Relaxed point defects in Cs2HgSnTe4 (I-42m)

Each is one defect in a periodic cell, named by the atoms that it adds and removes. Nearby atoms may have rearranged, and its site needn't be the most stable one. Unless it was free, the lattice is the bulk crystal's, which may come from another functional.

Hg in place of one Sn atom (Cs12Hg7Sn5Te24, charge -2), relaxed in r2SCAN+rVV10:
48
Lattice="-9.0727 9.0727 0 9.0727 9.0727 0 4.5364 4.5364 -11.308" pbc="T T T"
Hg 4.464 13.543 -11.277
Cs 4.49 18.236 -11.301
Hg 4.494 22.625 -11.226
Te 6.091 6.09 -9.528
Te 1.51 7.584 -9.518
Te -1.489 10.578 -9.516
Te 7.575 10.592 -9.509
Te 1.517 16.643 -9.507
Te 6.051 15.118 -9.368
Te 2.993 21.132 -9.367
Te 3.009 12.077 -9.22
Hg 8.995 8.993 -7.553
Cs 4.574 8.913 -7.543
Hg -0.065 9.003 -7.529
Sn 4.572 13.636 -7.528
Cs 9.182 13.639 -7.537
Hg -4.459 13.677 -7.544
Cs -0.152 13.653 -7.534
Cs 4.556 18.243 -7.547
Te 6.06 12.112 -5.733
Te 3.041 15.126 -5.741
Te 1.493 19.633 -5.654
Te 2.995 6.098 -5.646
Te 1.507 10.577 -5.641
Te -2.968 12.059 -5.646
Te -1.517 7.552 -5.49
Te -1.515 16.622 -5.492
Hg -4.622 13.516 -3.87
Cs 0.095 4.526 -3.775
Sn 0.03 9.107 -3.769
Cs 4.493 9.059 -3.761
Sn 9.103 9.102 -3.778
Cs -4.549 9.168 -3.769
Hg 4.469 13.539 -3.775
Cs -0.019 13.564 -3.776
Te 7.576 10.6 -2.035
Te 1.53 16.649 -2.036
Te -3.034 6.035 -1.87
Te 6.029 6.028 -1.872
Te 1.499 7.599 -1.931
Te -1.481 10.573 -1.933
Te -6.032 12.107 -1.728
Te 3.022 12.09 -1.72
Cs -0.011 4.528 -0.002
Sn -4.504 4.567 -0.002
Cs 4.624 9.021 -0.003
Cs -4.549 9.059 -0.011
Sn -4.497 13.645 -0.01

Hg in place of one Sn atom (Cs12Hg7Sn5Te24, charge -1, atomic moments summing to 0.6 μB), relaxed in r2SCAN+rVV10:
48
Lattice="-9.0727 9.0727 0 9.0727 9.0727 0 4.5364 4.5364 -11.308" pbc="T T T"
Hg 4.464 13.548 -11.277
Sn 0.024 18.162 -11.29
Te -3.017 15.081 -9.551
Te 1.506 7.574 -9.521
Te -1.48 10.586 -9.521
Te 7.573 10.576 -9.486
Te 1.523 16.656 -9.482
Te 12.15 12.198 -9.401
Te 6.038 15.123 -9.366
Te 3.018 12.073 -9.228
Cs 4.547 8.923 -7.542
Hg -0.064 9.001 -7.535
Cs -0.103 13.622 -7.534
Sn 4.569 13.632 -7.527
Cs 9.122 13.645 -7.531
Hg -4.36 13.738 -7.452
Hg -0.072 18.069 -7.525
Cs 4.565 18.252 -7.535
Te 6.048 12.096 -5.738
Te 3.048 15.136 -5.746
Te 2.989 6.046 -5.645
Te 1.507 10.565 -5.641
Te 10.573 10.579 -5.649
Te -2.971 12.079 -5.61
Te -1.528 7.56 -5.5
Te -1.525 16.601 -5.504
Hg 4.425 4.43 -3.809
Cs 0.062 4.535 -3.778
Cs 4.485 9.038 -3.769
Sn 0.024 9.102 -3.77
Sn 9.097 9.097 -3.816
Cs -4.538 9.16 -3.774
Hg 4.468 13.539 -3.783
Cs 0.008 13.568 -3.766
Te 7.559 10.596 -2.064
Te 1.528 16.652 -2.051
Te -3.034 6.029 -1.876
Te 1.494 7.592 -1.938
Te -1.473 10.584 -1.938
Te -3.046 15.095 -1.816
Te -6.052 12.087 -1.695
Te 3.024 12.091 -1.731
Hg 9.021 9.038 -0.076
Sn -4.503 4.564 -0.008
Cs -0.029 4.553 0
Cs -4.486 9.038 -0.004
Cs 4.554 9.047 -0.013
Cs -0.018 13.669 0

Sn in place of one Te atom (Cs12Hg6Sn7Te23, charge -2), relaxed in r2SCAN+rVV10:
48
Lattice="-9.0727 9.0727 0 9.0727 9.0727 0 4.5364 4.5364 -11.308" pbc="T T T"
Cs 9.174 13.579 -11.292
Sn 0.034 18.147 -11.282
Cs 4.568 18.424 -11.254
Te 1.437 7.665 -9.676
Te 7.523 10.518 -9.515
Te -2.088 11.698 -9.499
Te 6.034 15.121 -9.469
Te 1.586 16.653 -9.52
Sn -2.753 14.496 -9.382
Te 3.083 12.019 -9.219
Te 11.765 11.871 -8.92
Cs 4.604 8.753 -7.623
Sn 4.428 4.427 -7.497
Sn 4.642 13.625 -7.54
Cs 8.957 13.726 -7.534
Hg -0.078 17.992 -7.549
Cs 4.715 18.182 -7.533
Cs 0.213 13.675 -7.397
Hg 0.371 8.569 -7.341
Te 10.553 10.585 -5.816
Te 6.062 11.988 -5.803
Te 3.188 15.126 -5.727
Te 2.942 6.009 -5.629
Te 1.573 10.556 -5.637
Te -3.056 12.103 -5.6
Te -1.535 16.565 -5.519
Te -1.479 7.564 -5.429
Cs 0.047 4.452 -3.813
Cs 4.491 8.998 -3.803
Cs -4.597 9.152 -3.774
Sn 0.073 18.166 -3.846
Sn 0.093 9.125 -3.728
Hg 4.544 13.407 -3.724
Hg -4.667 13.462 -3.73
Cs 0.102 13.633 -3.719
Te 7.412 10.615 -2.233
Te -2.945 6.049 -2.033
Te 1.51 16.724 -1.991
Te 1.523 7.532 -1.938
Te -1.409 10.628 -1.946
Te 2.977 11.971 -1.85
Te 6.01 6.008 -1.839
Te -6.088 12.027 -1.62
Hg -0.015 0.667 -0.094
Cs -0.108 4.577 -0.072
Sn -4.832 4.903 -0.069
Cs -4.188 9.025 -0.118
Hg -0.086 8.924 -0.005

Sn in place of one Cs atom (Cs11Hg6Sn7Te24, charge +1), relaxed in r2SCAN+rVV10:
48
Lattice="-9.0727 9.0727 0 9.0727 9.0727 0 4.5364 4.5364 -11.308" pbc="T T T"
Sn 4.119 7.964 -11.304
Hg 4.467 13.478 -11.251
Te 5.896 6.08 -9.62
Te 1.719 7.482 -9.643
Te -1.465 10.564 -9.603
Te 7.438 10.567 -9.587
Te 1.452 16.711 -9.536
Te 6.015 15.118 -9.371
Te 12.007 12.055 -9.253
Te 2.989 12.126 -9.206
Sn 4.475 4.631 -7.608
Cs 4.584 9.125 -7.622
Hg 8.937 9.141 -7.599
Cs -0.048 13.81 -7.576
Sn 4.539 13.665 -7.487
Cs 8.991 13.677 -7.541
Cs 4.549 18.087 -7.534
Hg -0.444 9.516 -7.29
Te -3.066 12.193 -5.862
Te 3.005 6.099 -5.79
Te 10.617 10.633 -5.697
Te 6.042 12.135 -5.708
Te 1.514 10.637 -5.613
Te 3.051 15.147 -5.645
Te -1.464 7.609 -5.477
Te 7.558 7.661 -5.485
Hg 4.382 4.498 -3.813
Cs 4.462 9.111 -3.798
Cs -4.473 9.164 -3.793
Cs -0.028 13.598 -3.779
Sn 0.134 18.217 -3.843
Cs 0.056 4.533 -3.695
Sn 0.098 9.105 -3.695
Hg 4.571 13.62 -3.711
Te 1.578 16.625 -2.05
Te 5.97 6.011 -1.905
Te 1.488 7.524 -1.903
Te 7.562 10.488 -1.944
Te -1.457 10.585 -1.95
Te 2.952 3 -1.75
Te -2.872 5.974 -1.757
Te 3.052 12.112 -1.719
Hg -0.114 17.628 -0.072
Sn -4.412 4.493 -0.009
Sn 4.473 4.571 -0.034
Cs 4.487 8.999 -0.004
Cs -4.44 9.054 -0.013
Cs -0.045 13.606 -0.021

Sn in place of one Hg atom (Cs12Hg5Sn7Te24, charge +2), relaxed in r2SCAN+rVV10:
48
Lattice="-9.0727 9.0727 0 9.0727 9.0727 0 4.5364 4.5364 -11.308" pbc="T T T"
Sn -4.513 13.629 -11.254
Cs 4.473 17.996 -11.303
Sn 0.022 18.161 -11.21
Te 1.519 7.57 -9.624
Te -1.5 10.593 -9.63
Te -2.996 15.146 -9.5
Te 7.591 10.56 -9.382
Te 12.186 12.19 -9.358
Te 6.034 15.11 -9.414
Te 1.496 16.661 -9.379
Te 3.052 12.116 -9.303
Hg -0.062 9.002 -7.63
Cs 4.499 9.059 -7.56
Sn 4.573 13.642 -7.562
Cs 4.594 18.14 -7.562
Cs -0.011 13.573 -7.545
Cs 9.068 13.675 -7.548
Sn 4.614 4.618 -7.444
Hg -0.094 18.046 -7.428
Te 6.066 12.106 -5.788
Te 3.036 15.138 -5.792
Te 3.047 6.056 -5.704
Te 1.493 10.562 -5.726
Te -3.016 12.127 -5.706
Te -1.514 7.558 -5.596
Te 1.496 19.631 -5.519
Te -1.544 16.587 -5.372
Sn 0.024 9.095 -3.872
Cs -0.011 4.52 -3.783
Cs -4.545 9.068 -3.766
Cs 4.489 9.151 -3.762
Hg 4.465 13.54 -3.849
Cs 0.073 13.559 -3.778
Hg -4.597 13.544 -3.702
Sn 0.022 18.145 -3.736
Te 1.503 7.589 -2.072
Te -1.481 10.571 -2.068
Te -3.041 6.03 -1.95
Te 6.019 6.018 -1.791
Te 7.602 10.552 -1.785
Te 3.026 12.095 -1.805
Te 1.497 16.667 -1.77
Te -6.058 12.083 -1.652
Hg -0.032 9.032 -0.054
Sn 4.569 13.637 -0.098
Cs -0.003 4.773 -0.01
Cs 4.382 9.005 -0.013
Cs -4.299 9.066 -0.022

Sn in place of one Hg atom (Cs12Hg5Sn7Te24, charge +1, atomic moments summing to 0.6 μB), relaxed in r2SCAN+rVV10:
48
Lattice="-9.0727 9.0727 0 9.0727 9.0727 0 4.5364 4.5364 -11.308" pbc="T T T"
Cs 4.491 18.067 -11.307
Sn 4.477 22.619 -11.265
Sn 0.034 18.174 -11.247
Te 1.522 7.577 -9.585
Te -1.493 10.592 -9.587
Te 7.587 10.571 -9.435
Te -3.026 15.114 -9.404
Te 6.038 15.107 -9.425
Te 1.503 16.656 -9.432
Te 3.044 12.11 -9.308
Te 2.989 21.127 -9.188
Hg -0.062 9.009 -7.607
Cs 4.524 9.052 -7.559
Cs -0.019 13.597 -7.55
Sn 4.57 13.641 -7.565
Sn -4.505 13.631 -7.468
Cs 9.035 13.694 -7.531
Hg -0.066 18.073 -7.468
Cs 4.619 18.103 -7.541
Te 6.066 12.119 -5.777
Te 3.048 15.141 -5.782
Te 3.063 6.052 -5.702
Te 1.499 10.57 -5.695
Te -3.01 12.131 -5.697
Te -1.504 7.563 -5.552
Te 1.527 19.667 -5.598
Te -1.516 16.622 -5.439
Cs 0.019 4.517 -3.783
Cs -4.551 9.091 -3.778
Sn 0.036 9.105 -3.835
Cs 4.512 9.129 -3.762
Sn 9.116 9.115 -3.761
Hg 4.465 13.54 -3.833
Cs 0.055 13.584 -3.773
Hg -4.592 13.547 -3.704
Te 1.518 7.595 -2.037
Te -1.479 10.589 -2.042
Te -3.04 6.027 -1.93
Te 7.555 10.611 -1.913
Te 1.542 16.628 -1.913
Te 3.026 12.096 -1.783
Te -3.027 15.114 -1.806
Te 3.023 3.021 -1.676
Sn -4.504 4.565 -0.066
Cs -0.002 4.694 0
Hg -0.045 9.028 -0.05
Cs 4.452 9.023 -0.008
Cs -4.377 9.066 -0.008
